Relaxed structures: AlAs0.0625P0.9375/Zn0.4375Mg0.5625S on AlAs0.0625P0.9375(110)

Each layer is strained to the substrate's lattice, and an alloy is one quasirandom cell.

Bulk Zn0.4375Mg0.5625S, strained in its (110) plane (9 Mg, 16 S and 7 Zn atoms), relaxed in r2SCAN+rVV10:
32
Lattice="7.7442 0 0 0 10.952 0 0 0 7.8856" pbc="T T T"
S 1.881 4.114 1.049
S 5.853 4.18 0.98
Zn 0.016 5.518 1.004
Mg 3.845 5.534 1.006
S 1.935 9.577 0.987
Zn 0.019 10.927 1.011
Zn 3.846 10.938 1.011
S 5.804 9.646 1.058
S 0.064 1.337 2.903
S 3.823 1.36 2.9
Zn 1.931 2.726 2.927
Mg 5.834 2.747 2.929
S 7.742 6.911 2.881
S 3.871 6.957 2.946
Zn 1.925 8.241 2.916
Zn 5.816 8.248 2.922
S 1.933 4.035 4.872
S 5.811 4.108 4.935
Mg 0.026 5.537 4.902
Mg 3.846 5.529 4.906
S 1.927 9.442 4.927
S 5.814 9.513 4.872
Mg 0.026 10.905 4.9
Mg 3.845 10.905 4.9
S 0 1.259 6.949
Mg 1.923 2.718 6.936
Mg 5.82 2.717 6.931
S 3.82 6.895 6.907
Zn 1.927 8.235 6.939
Mg 5.822 8.254 6.946
S 3.869 1.279 6.951
S 0.059 6.844 6.967

A superlattice of the two layers (32 Al, 2 As, 18 Mg, 30 P, 32 S and 14 Zn atoms), relaxed in r2SCAN:
128
Lattice="7.7442 0 0 0 10.952 0 0 0 31.2572" pbc="T T T"
Al 3.87 0.026 1.034
P 1.944 4.22 1.014
P 5.799 4.246 1.009
Al 3.86 5.552 1.05
P 1.942 9.628 0.97
P 5.796 9.656 1.014
Al 7.741 10.939 0.986
Al 0.011 5.535 1.055
As 0.003 1.484 2.897
P 3.868 1.48 2.908
Al 1.977 2.894 2.943
Al 5.767 2.896 2.927
P 3.872 6.971 2.936
P 7.743 6.968 2.934
Al 1.934 8.326 2.941
Al 5.808 8.335 2.954
Al 3.873 0.119 4.86
Al 7.742 0.086 4.891
P 1.942 4.228 4.893
P 5.802 4.223 4.885
Al 3.873 5.595 4.87
Al 7.743 5.587 4.865
P 1.943 9.693 4.876
P 5.801 9.691 4.893
P 0 1.484 6.795
P 3.872 1.482 6.8
Al 5.806 2.85 6.811
Al 1.938 2.85 6.818
P 0 6.959 6.799
P 3.872 6.962 6.794
Al 1.941 8.321 6.803
Al 5.803 8.32 6.815
Al 0.001 0.079 8.693
Al 3.872 0.112 8.732
P 1.943 4.233 8.744
P 5.802 4.235 8.734
Al 0.001 5.592 8.734
Al 3.871 5.601 8.72
P 1.944 9.683 8.739
P 5.801 9.684 8.746
As 0.001 1.489 10.666
P 3.873 1.482 10.668
Al 1.979 2.89 10.69
Al 5.766 2.89 10.676
P 0.001 6.955 10.67
P 3.872 6.953 10.659
Al 1.938 8.322 10.681
Al 5.807 8.32 10.685
Al 0 0.078 12.635
Al 3.873 0.117 12.605
P 5.8 4.231 12.628
Al 0.002 5.591 12.606
Al 3.872 5.615 12.611
P 1.942 9.692 12.624
P 5.803 9.689 12.625
P 1.945 4.228 12.65
Al 1.923 2.769 14.521
Al 5.819 2.776 14.493
P 0.004 6.946 14.535
P 3.872 6.973 14.514
Al 1.942 8.279 14.514
Al 5.805 8.278 14.516
P 3.873 1.448 14.551
P 7.742 1.425 14.554
Zn 3.863 0.002 16.377
S 5.871 4.057 16.413
Mg 3.856 5.44 16.441
Zn 0.009 5.516 16.359
Zn 0.009 10.948 16.388
S 1.866 4.01 16.48
S 1.937 9.535 16.47
S 5.808 9.553 16.458
S 7.743 6.789 18.347
Zn 5.816 8.13 18.34
S 0.055 1.221 18.392
S 3.825 1.244 18.377
Zn 1.927 2.595 18.373
Mg 5.827 2.613 18.378
S 3.872 6.831 18.413
Zn 1.926 8.125 18.376
S 1.937 3.922 20.311
S 5.812 9.398 20.3
S 5.81 3.989 20.373
Mg 0.024 5.407 20.359
Mg 3.852 5.407 20.373
S 1.93 9.336 20.388
Mg 0.021 10.793 20.376
Mg 3.849 10.798 20.367
S 3.872 1.174 22.413
S 7.741 1.155 22.414
Mg 1.923 2.607 22.376
Mg 5.818 2.617 22.379
S 0.058 6.723 22.418
S 3.826 6.769 22.376
Zn 1.932 8.113 22.392
Mg 5.824 8.133 22.375
S 5.854 4.064 24.323
S 1.937 9.455 24.332
S 1.884 3.997 24.378
Zn 0.018 5.407 24.351
Mg 3.848 5.415 24.369
S 5.805 9.516 24.384
Zn 0.017 10.809 24.354
Zn 3.851 10.819 24.352
S 0.001 6.789 26.242
S 0.056 1.216 26.256
S 3.819 1.236 26.253
Zn 1.927 2.607 26.253
Mg 5.822 2.623 26.262
S 3.873 6.827 26.326
Zn 1.931 8.126 26.272
Zn 5.816 8.128 26.259
S 1.934 3.92 28.191
S 5.812 9.395 28.211
S 5.81 3.99 28.262
Mg 0.025 5.404 28.257
Mg 3.847 5.395 28.289
S 1.932 9.322 28.287
Mg 0.026 10.785 28.251
Mg 3.845 10.788 28.253
S 3.872 1.212 30.299
S 7.742 1.212 30.279
Mg 1.935 2.699 30.3
Mg 5.807 2.704 30.321
S 0.063 6.745 30.326
S 3.809 6.753 30.33
Mg 5.808 8.154 30.298
Zn 1.938 8.207 30.383
